Relaxed crystal structures

LaFe12B6 (R-3m), relaxed in r2SCAN:
{"group": "R-3m", "cell": {"a": 9.697, "c": 7.5}, "sites": [["La", "3a", 0, 0, 0], ["Fe", "18g", 0.372, 0, 0.5], ["Fe", "18h", 0.0898, 0.9102, 0.3657], ["B", "18h", 0.1517, 0.8483, 0.6162]]}

Fe3Sn2 (R-3m), relaxed in PBE:
{"group": "R-3m", "cell": {"a": 5.327, "c": 19.819}, "sites": [["Fe", "18h", 0.4927, 0.5073, 0.1138], ["Sn", "6c", 0, 0, 0.1052], ["Sn", "6c", 0, 0, 0.3306]]}

Fe3Pd (R-3m), relaxed in r2SCAN:
{"group": "R-3m", "cell": {"a": 8.314, "c": 2.583}, "sites": [["Pd", "3a", 0, 0, 0], ["Fe", "9e", 0.5, 0, 0]]}

Fe3Rh (R-3m), relaxed in r2SCAN:
{"group": "R-3m", "cell": {"a": 8.176, "c": 2.63}, "sites": [["Rh", "3a", 0, 0, 0], ["Fe", "9e", 0.5, 0, 0]]}

Fe15Ni (R-3m), relaxed in r2SCAN:
{"group": "R-3m", "cell": {"a": 16.128, "c": 2.481}, "sites": [["Ni", "3a", 0, 0, 0], ["Fe", "9e", 0.5, 0, 0], ["Fe", "18f", 0.2495, 0, 0], ["Fe", "18h", 0.2502, 0.7498, 0.0003]]}

FePd (R-3m), relaxed in r2SCAN:
{"group": "R-3m", "cell": {"a": 2.713, "c": 12.949}, "sites": [["Fe", "3a", 0, 0, 0], ["Pd", "3b", 0, 0, 0.5]]}

Fe3Pt (R-3m), relaxed in r2SCAN:
{"group": "R-3m", "cell": {"a": 8.319, "c": 2.617}, "sites": [["Pt", "3a", 0, 0, 0], ["Fe", "9e", 0.5, 0, 0]]}

Fe3Ir (R-3m), relaxed in r2SCAN:
{"group": "R-3m", "cell": {"a": 8.215, "c": 2.633}, "sites": [["Ir", "3a", 0, 0, 0], ["Fe", "9e", 0.5, 0, 0]]}
